Relaxed surfaces of TcZr8 (R-3)

Miller indices refer to the conventional cell with roughly a = 8.7 Å, c = 9.2 Å. A slab's termination, or an adsorbate's site, needn't be the most stable one. Unless it was free, the lattice is the bulk crystal's, which may come from another functional.

A (10-11) slab (3 Tc and 24 Zr atoms), relaxed in r2SCAN:
27
Lattice="5.8643 0 0 -0.5286 5.8404 0 0 0 31.2884" pbc="T T F"
Zr -0.109 4.324 7.686
Zr 2.792 3.195 8.173
Zr 5.368 1.376 8.605
Zr 2.379 0.209 9.187
Tc 4.31 4.675 9.849
Zr 0.909 3.312 10.468
Zr 3.774 2.185 11.056
Zr 0.444 0.457 11.645
Zr 2.784 5.081 12.149
Zr 5.264 3.683 13.344
Zr 2.264 2.488 13.839
Zr 4.801 0.719 14.408
Zr 1.32 5.427 14.992
Tc 3.75 4.105 15.644
Zr 0.316 2.782 16.296
Zr 3.228 1.65 16.881
Zr 5.236 5.722 17.449
Zr 2.236 4.527 17.945
Zr 4.715 3.128 19.14
Zr 1.72 1.912 19.644
Zr 4.254 0.184 20.232
Zr 0.727 4.898 20.821
Tc 3.19 3.534 21.439
Zr 5.65 2.16 22.102
Zr 2.661 0.993 22.684
Zr 4.708 5.015 23.116
Zr 1.745 3.885 23.602

A (0001) slab (4 Tc and 32 Zr atoms), relaxed in r2SCAN:
36
Lattice="8.6591 0 0 4.3295 7.499 0 0 0 26.007" pbc="T T F"
Zr 7.423 2.157 7.543
Zr 11.739 5.351 7.543
Zr 6.815 7.491 7.543
Tc 0 0 8.594
Zr 8.659 4.999 8.712
Zr 4.33 2.5 8.8
Zr 5.969 0.019 9.199
Zr 1.361 2.32 9.199
Zr 5.658 5.16 9.199
Zr 7.212 2.673 10.486
Zr 11.397 4.909 10.486
Zr 7.368 7.416 10.486
Zr 0 0 11.393
Tc 8.659 4.999 11.37
Zr 4.33 2.5 11.906
Zr 9.951 2.633 12.353
Zr 5.964 5.064 12.353
Zr 10.063 7.301 12.353
Zr 2.926 0.198 13.654
Zr 7.025 2.435 13.654
Zr 3.038 4.866 13.654
Zr 8.659 4.999 14.101
Zr 0 0 14.614
Tc 4.33 2.5 14.637
Zr 5.62 0.083 15.521
Zr 1.592 2.59 15.521
Zr 5.777 4.826 15.521
Zr 7.33 2.339 16.808
Zr 11.627 5.179 16.808
Zr 7.019 7.48 16.808
Zr 8.659 4.999 17.207
Zr 4.33 2.5 17.295
Tc 0 0 17.413
Zr 6.173 0.008 18.464
Zr 1.25 2.148 18.464
Zr 5.565 5.342 18.464

A (10-10) slab (5 Tc and 40 Zr atoms), relaxed in r2SCAN:
45
Lattice="8.6591 0 0 0 9.1963 0 0 0 25.4552" pbc="T T F"
Zr 6.947 4.018 7.639
Zr 4.517 0.553 7.749
Zr 1.684 8.474 7.735
Zr 1.887 2.278 7.782
Zr 7.557 1.026 7.945
Zr 4.408 5.985 7.899
Tc 4.415 3.234 8.05
Zr 1.323 5.274 7.958
Zr 7.408 7.112 8.012
Zr 5.796 2.202 10.116
Zr 0.073 3.21 10.103
Zr 3.082 4.071 10.178
Tc 0.056 6.125 10.197
Zr 2.654 7.06 10.161
Zr 5.638 8.279 10.211
Zr 6.091 5.253 10.259
Zr 0.081 8.988 10.276
Zr 2.968 0.961 10.38
Zr 1.391 5.26 12.561
Zr 7.403 7.046 12.556
Tc 4.33 0 12.728
Zr 6.914 0.837 12.666
Zr 4.373 6.39 12.661
Zr 4.286 2.806 12.794
Zr 1.745 8.36 12.789
Zr 1.256 2.15 12.899
Zr 7.268 3.937 12.894
Zr 5.691 8.235 15.075
Zr 8.578 0.209 15.179
Zr 3.021 0.917 15.244
Zr 2.569 3.943 15.196
Zr 6.005 2.136 15.294
Tc 8.603 3.071 15.258
Zr 5.577 5.125 15.277
Zr 2.863 6.995 15.339
Zr 8.586 5.986 15.352
Zr 1.251 2.084 17.443
Tc 4.244 5.962 17.405
Zr 7.336 3.922 17.497
Zr 1.102 8.171 17.51
Zr 4.251 3.211 17.557
Zr 6.975 0.722 17.72
Zr 6.772 6.919 17.673
Zr 4.142 8.643 17.706
Zr 1.712 5.178 17.816

A (2-1-13) slab (5 Tc and 40 Zr atoms), relaxed in r2SCAN:
45
Lattice="5.8643 0 0 -0.5286 13.5672 0 0 0 25.4545" pbc="T T F"
Zr 0.519 2.685 7.714
Zr 4.608 11.054 7.707
Zr 1.656 12.368 7.702
Zr 3.446 1.559 7.834
Zr 4.299 8.017 7.761
Zr 1.432 9.26 7.897
Tc 5.737 0.092 8.047
Zr 3.894 4.624 7.992
Zr 0.896 6.02 7.993
Zr 1.469 0.781 10.133
Zr 1.918 3.839 10.145
Zr 2.917 6.756 10.113
Zr 3.655 12.925 10.062
Tc 5.349 5.295 10.203
Zr 4.807 2.549 10.295
Zr 0.038 8.037 10.251
Zr 3.272 9.835 10.287
Zr 0.427 11.223 10.282
Zr 3.801 4.672 12.523
Zr 0.96 5.969 12.552
Tc 4.807 10.555 12.727
Zr 2.419 11.928 12.697
Zr -0.49 13.248 12.692
Zr 4.24 7.862 12.762
Zr 1.331 9.182 12.757
Zr 3.318 1.573 12.902
Zr 0.477 2.871 12.931
Zr 5.336 4.994 15.16
Zr 3.323 9.887 15.173
Zr 0.478 11.275 15.167
Zr 3.712 13.073 15.204
Zr 1.362 0.787 15.342
Tc 4.794 2.247 15.251
Zr 2.361 3.703 15.31
Zr 2.809 6.761 15.321
Zr 0.095 8.184 15.393
Tc 4.406 7.451 17.407
Zr 3.383 1.522 17.461
Zr 0.384 2.918 17.463
Zr 0.833 5.983 17.621
Zr 2.318 11.85 17.558
Zr 3.759 4.858 17.74
Zr 5.006 10.056 17.747
Zr 5.315 13.092 17.693
Zr 2.093 8.741 17.752

A (01-12) slab (3 Tc and 24 Zr atoms), relaxed in r2SCAN with the first 9 atoms held:
27
Lattice="5.8643 0 0 0 8.6591 0 0 0 25.9954" pbc="T T F"
Zr 2.794 4.33 11.42
Zr 5.802 5.6 11.845
Zr 3.283 7.389 11.917
Zr 0.427 0 12.342
Zr 3.745 1.666 13.106
Zr 0.824 2.936 13.425
Tc 4.279 4.33 13.841
Zr 1.869 5.723 14.256
Zr 4.813 6.993 14.576
Zr 3.441 8.648 7.729
Zr 0.498 1.269 8.014
Zr 3.805 3.002 8.032
Zr 0.982 4.213 8.682
Zr 4.289 5.924 9.208
Zr 1.383 7.247 9.514
Tc 4.825 0.004 9.937
Zr 2.329 1.449 10.304
Zr 5.3 2.681 10.659
Zr 2.216 8.617 15.255
Zr 5.366 1.304 15.716
Zr 2.766 3.031 15.849
Zr 5.697 4.305 16.266
Zr 3.21 6.079 17.044
Zr 0.214 7.287 17.312
Tc 3.767 0.114 17.475
Zr 1.432 1.319 18.01
Zr 4.271 2.539 18.328

A (12-32) slab (10 Tc and 80 Zr atoms), relaxed in r2SCAN:
90
Lattice="10.458 0 0 1.1856 15.7771 0 0 0 27.0639" pbc="T T F"
Zr 8.901 4.825 8.026
Zr 9.537 12.748 8.059
Tc 1.247 15.678 8.085
Zr 7.381 2.041 8.307
Zr 7.899 9.982 8.262
Zr 6.248 6.485 8.536
Zr 6.836 14.338 8.545
Zr 2.543 0.475 8.704
Zr 4.587 3.663 8.79
Zr 3.23 8.456 8.784
Zr 5.176 11.539 8.787
Zr 2.018 13.469 9.078
Zr 10.3 2.231 9.208
Zr 1.415 5.509 9.226
Zr 10.817 10.155 9.179
Zr 9.059 7.458 9.551
Zr 9.692 15.278 9.633
Tc 7.109 4.217 9.891
Tc 7.724 12.103 9.913
Zr 5.244 1.032 10.26
Zr 5.836 8.934 10.276
Zr 4.06 6.201 10.59
Zr 4.684 14.053 10.637
Zr 2.513 2.828 10.833
Zr 3.072 10.781 10.774
Zr 9.694 4.724 11.027
Zr 0.783 0.017 11.123
Zr 1.367 7.942 11.125
Zr 10.356 12.571 11.085
Zr 8.645 9.826 11.403
Zr 8.017 1.95 11.454
Zr 6.985 6.406 11.691
Zr 7.577 14.284 11.707
Zr 5.859 11.568 11.946
Zr 5.253 3.69 11.954
Tc 3.252 0.52 12.333
Tc 3.856 8.436 12.282
Zr 1.894 5.288 12.661
Zr 2.46 13.187 12.775
Zr 0.215 2.565 13.036
Zr 0.802 10.45 13.089
Zr 9.638 7.021 13.191
Zr 10.232 14.907 13.249
Zr 5.705 1.059 13.437
Zr 6.321 8.966 13.445
Zr 8.042 4.233 13.627
Zr 8.611 12.102 13.618
Zr 4.7 6.162 13.814
Zr 5.294 14.047 13.873
Zr 3.073 2.727 14.028
Zr 3.672 10.618 13.975
Zr 2.014 7.881 14.289
Zr 1.395 0.003 14.403
Tc 10.494 4.771 14.731
Tc 11.076 12.632 14.782
Zr 8.493 1.602 15.11
Zr 9.073 9.5 15.118
Zr 7.355 6.784 15.357
Zr 7.947 14.662 15.373
Zr 5.729 3.341 15.61
Zr 6.287 11.242 15.661
Zr 2.505 5.274 15.941
Zr 3.107 13.126 15.939
Zr 4.052 0.568 16.037
Zr 4.576 8.497 15.979
Zr 0.776 2.463 16.231
Zr 1.401 10.287 16.29
Zr 10.248 7.015 16.427
Zr 10.872 14.867 16.474
Zr 8.502 4.259 16.804
Zr 9.096 12.134 16.788
Tc 6.638 1.074 17.173
Tc 7.208 8.965 17.151
Zr 5.24 5.79 17.431
Zr 5.873 13.61 17.513
Zr 3.059 15.56 17.838
Zr 3.446 3.06 17.856
Zr 4.115 10.913 17.885
Zr 2.456 7.599 17.986
Zr 9.159 1.628 18.274
Zr 9.756 9.53 18.277
Zr 1.244 12.612 18.28
Zr 0.746 4.816 18.36
Zr 8.096 6.73 18.518
Zr 8.684 14.583 18.528
Zr 6.366 3.25 18.757
Zr 7.033 11.086 18.802
Zr 4.846 0.466 19.038
Tc 3.227 5.39 18.979
Zr 5.395 8.32 19.005

A (21-31) slab (8 Tc and 64 Zr atoms), relaxed in r2SCAN:
72
Lattice="5.8643 0 0 2.6928 25.0628 0 0 0 25.8345" pbc="T T F"
Tc 0.327 0.077 8.029
Zr 5.342 9.019 8.108
Zr 3.707 21.453 8.209
Zr 1.482 2.265 8.384
Zr 6.181 5.989 8.41
Zr 4.652 18.337 8.523
Zr 6.814 11.678 8.848
Zr 5.974 14.856 8.765
Zr 5.203 24.203 8.804
Zr 2.303 8.315 9.005
Zr 6.569 20.656 9.033
Zr 4.428 1.535 9.311
Zr 3.128 5.106 9.322
Zr 2.912 14.002 9.405
Zr 7.488 17.491 9.519
Zr 3.865 11.033 9.616
Zr 8.057 23.444 9.833
Tc 4.819 7.44 10.159
Tc 3.271 19.812 10.233
Zr 5.94 3.91 10.573
Zr 4.412 16.291 10.742
Zr 0.919 0.792 11.005
Zr 6.311 9.743 11.069
Zr 4.806 22.201 11.076
Zr 5.319 13.172 11.181
Zr 1.409 6.572 11.336
Zr 5.686 19.013 11.448
Zr 2.912 3.091 11.625
Zr 7.281 15.453 11.783
Zr 3.314 8.907 12.038
Zr 7.635 21.283 12
Zr 6.491 25.041 12.022
Zr 2.32 12.32 12.059
Zr 4.296 5.797 12.255
Zr 2.724 18.228 12.49
Tc 5.287 2.281 12.829
Tc 3.798 14.616 13.005
Zr 3.191 23.732 13.345
Zr 4.79 11.1 13.579
Zr 0.901 4.577 13.775
Zr 5.772 7.99 13.797
Zr 5.287 16.919 13.813
Zr 4.143 20.677 13.834
Zr 1.805 1.444 14.051
Zr 6.174 13.806 14.21
Zr 6.093 22.947 14.386
Zr 1.813 10.324 14.498
Zr 3.766 3.725 14.654
Zr 2.775 7.154 14.765
Zr 2.302 16.105 14.829
Zr 6.973 19.759 14.758
Zr 4.673 0.606 15.092
Zr 3.146 12.986 15.261
Tc 2.643 22.148 15.601
Tc 4.267 9.457 15.676
Zr 3.722 18.516 16.001
Zr 5.221 5.864 16.218
Zr 4.29 24.469 16.316
Zr 6.174 2.895 16.429
Zr 5.958 11.791 16.512
Zr 4.658 15.362 16.524
Zr 6.783 8.582 16.83
Zr 5.21 21.304 16.801
Zr 2.271 5.219 16.986
Zr 6.575 17.756 17.031
Zr 3.112 2.041 17.07
Zr 7.127 23.622 17.312
Zr 2.904 10.908 17.424
Zr 1.739 14.632 17.451
Zr 2.208 20.506 17.625
Zr 3.743 7.878 17.727
Tc 2.894 16.82 17.805

A (22-43) slab (12 Tc and 96 Zr atoms), relaxed in r2SCAN:
108
Lattice="14.5787 0 0 -3.4421 15.4426 0 0 0 25.6097" pbc="T T F"
Zr 11.707 4.171 7.702
Zr 9.248 8.824 7.726
Zr 10.003 11.942 7.73
Zr 11.056 1.068 7.799
Zr 7.978 1.875 7.832
Zr 8.723 4.948 7.767
Zr 6.214 9.589 7.824
Zr 6.982 12.647 7.754
Tc 11.132 15.354 8.118
Zr 2.08 1.13 9.068
Zr 11.744 9.745 9.15
Zr 13.533 2.05 9.192
Zr 0.405 8.975 9.21
Tc 9.872 2.994 9.307
Zr 10.731 6.686 9.251
Zr 7.248 7.1 9.304
Tc 8.145 10.719 9.306
Zr -2.25 13.411 9.256
Zr 5.515 14.835 9.334
Zr 5.746 0.232 9.434
Zr 6.24 3.979 9.373
Zr -0.544 5.646 9.41
Zr 4.019 7.967 9.437
Zr 4.525 11.683 9.365
Zr 9.109 14.345 9.356
Zr 3.054 4.783 9.505
Zr 1.347 12.471 9.481
Zr 11.903 4.2 10.787
Zr 10.227 11.855 10.835
Zr 7.008 12.668 10.938
Zr 11.061 1.025 11.016
Zr 7.791 1.85 10.963
Zr 8.738 4.979 10.968
Tc 5.045 5.96 10.967
Zr 9.367 8.734 10.97
Zr 6.082 9.555 10.959
Tc 3.338 13.676 10.957
Zr 4.12 2.385 11.092
Zr 1.549 7.002 11.142
Zr 2.408 10.123 11.122
Zr -0.741 11.052 11.14
Zr 0.19 0.129 11.222
Zr 1.02 3.301 11.186
Zr -0.132 14.678 11.167
Zr -1.567 7.867 11.264
Zr 7.084 7.133 12.523
Zr 5.41 14.866 12.522
Zr 5.749 0.227 12.627
Zr 6.3 4.012 12.659
Zr 3.154 4.852 12.742
Zr 4.013 7.956 12.659
Zr 4.621 11.718 12.66
Zr 1.464 12.574 12.686
Tc 2.162 1.256 12.825
Tc 0.41 9.028 12.785
Zr -0.582 5.432 12.868
Zr -2.335 13.153 12.924
Zr 13.138 2.328 12.951
Zr 10.85 6.272 12.951
Zr 11.401 10.057 12.983
Zr 9.088 14.008 12.95
Zr 10.066 3.151 13.087
Zr 8.298 10.86 13.087
Zr 4.138 2.417 14.346
Zr 1.552 6.983 14.423
Zr 2.382 10.155 14.388
Zr -0.738 11.048 14.442
Zr 0.163 0.16 14.487
Zr 1.023 3.281 14.468
Zr -1.549 7.899 14.518
Zr -0.13 14.674 14.469
Zr 7.783 1.55 14.64
Tc 12.105 4.324 14.643
Zr 8.412 5.305 14.642
Zr 9.36 8.434 14.647
Zr 6.09 9.259 14.593
Zr 11.069 0.729 14.651
Tc 10.37 12.051 14.652
Zr 6.7 13.058 14.672
Zr 5.247 6.084 14.823
Zr 3.481 13.871 14.775
Zr -0.483 5.501 16.105
Zr -2.218 13.255 16.128
Zr 13.132 2.316 16.173
Zr 3.116 4.638 16.2
Zr 10.91 6.305 16.237
Zr 11.405 10.052 16.176
Zr 9.184 14.043 16.245
Zr 9.903 3.184 16.306
Tc 7.279 7.29 16.303
Zr 8.193 10.892 16.275
Zr 4.6 11.382 16.253
Tc 5.563 15.008 16.304
Zr 2.167 1.309 16.4
Zr 6.419 3.598 16.359
Zr 3.617 8.234 16.418
Zr 1.379 12.315 16.354
Zr 5.406 0.539 16.46
Zr 0.492 9.154 16.541
Tc 2.576 10.373 17.492
Zr 10.937 0.695 17.786
Zr 8.427 5.336 17.843
Zr 9.172 8.408 17.778
Zr 6.095 9.216 17.811
Zr 7.902 1.46 17.884
Zr 5.443 6.112 17.908
Zr 6.726 13.08 17.856
Zr 3.705 13.785 17.88

A (11-23) slab (10 Tc and 80 Zr atoms), relaxed in r2SCAN:
90
Lattice="5.8643 0 0 1.0572 27.1345 0 0 0 27.5091" pbc="T T F"
Zr 4.459 8.938 7.929
Zr 4.991 22.412 7.9
Tc 5.74 0.082 7.983
Zr 3.531 1.162 8.25
Zr 1.559 10.01 8.521
Zr 2.075 23.584 8.508
Zr 5.394 5.987 8.625
Zr 3.848 14.764 8.586
Zr 5.912 19.483 8.631
Zr 0.534 2.359 9.018
Zr 5.416 25.313 9.046
Zr 4.77 11.751 9.143
Zr 1.023 15.862 9.065
Zr 2.508 7.045 9.187
Zr 3.015 20.577 9.192
Zr 1.925 12.907 9.78
Zr 2.551 26.442 9.868
Tc 5.869 8.289 10.037
Tc 6.4 21.802 10.015
Zr 3.88 3.76 10.163
Zr 4.41 17.246 10.185
Zr 3.394 9.55 10.82
Zr 3.919 23.098 10.773
Zr 4.813 0.64 10.945
Zr 0.984 4.81 10.924
Zr 1.499 18.339 10.949
Zr 5.335 14.206 11.104
Zr 0.522 10.698 11.462
Zr 1.063 24.19 11.461
Zr 4.33 6.495 11.564
Zr 2.475 15.302 11.641
Zr 4.844 20.025 11.552
Zr 1.9 1.8 11.691
Zr 1.483 7.587 12.344
Zr 2.012 21.13 12.341
Tc 5.348 3.011 12.445
Tc 5.874 16.564 12.502
Zr 3.825 12.011 12.693
Zr 4.384 25.567 12.701
Zr 2.928 4.23 13.268
Zr 3.451 17.787 13.286
Zr 1.525 26.646 13.428
Zr 0.948 13.079 13.536
Zr 5.32 22.587 13.543
Zr 4.804 9.013 13.565
Zr 5.868 5.301 13.944
Zr 3.859 1.235 13.973
Zr 6.408 18.862 13.966
Zr 4.339 14.802 14.081
Zr 1.88 10.085 14.241
Zr 2.413 23.662 14.223
Zr 0.982 2.303 14.816
Zr 1.48 15.882 14.808
Tc 5.854 24.884 15.007
Tc 5.324 11.303 15.064
Zr 3.324 6.727 15.165
Zr 3.852 20.319 15.169
Zr 2.907 12.514 15.818
Zr 0.477 7.819 15.945
Zr 3.389 26.147 15.869
Zr 4.285 3.616 16.047
Zr 4.801 17.259 16.048
Zr 1.02 21.424 15.958
Zr 5.337 0.108 16.406
Zr 3.824 9.505 16.586
Zr 5.859 13.674 16.564
Zr 4.365 23.11 16.561
Zr 1.413 4.764 16.69
Zr 1.946 18.351 16.736
Zr 0.927 10.554 17.346
Zr 1.454 24.203 17.324
Tc 4.802 6.026 17.472
Tc 5.328 19.647 17.494
Zr 3.313 15.006 17.641
Zr 2.882 1.407 17.729
Zr 2.299 7.269 18.322
Zr 2.849 20.872 18.317
Zr 5.902 2.563 18.366
Zr 4.841 25.587 18.444
Zr 4.274 11.955 18.491
Zr 6.313 16.136 18.464
Zr 5.277 8.327 18.884
Zr 5.817 21.966 18.878
Zr 2.016 26.684 18.923
Zr 3.248 4.305 18.988
Zr 3.789 17.865 19.001
Zr 1.276 13.152 19.26
Tc 4.932 14.232 19.526
Zr 0.348 5.376 19.58
Zr 0.873 19.036 19.609
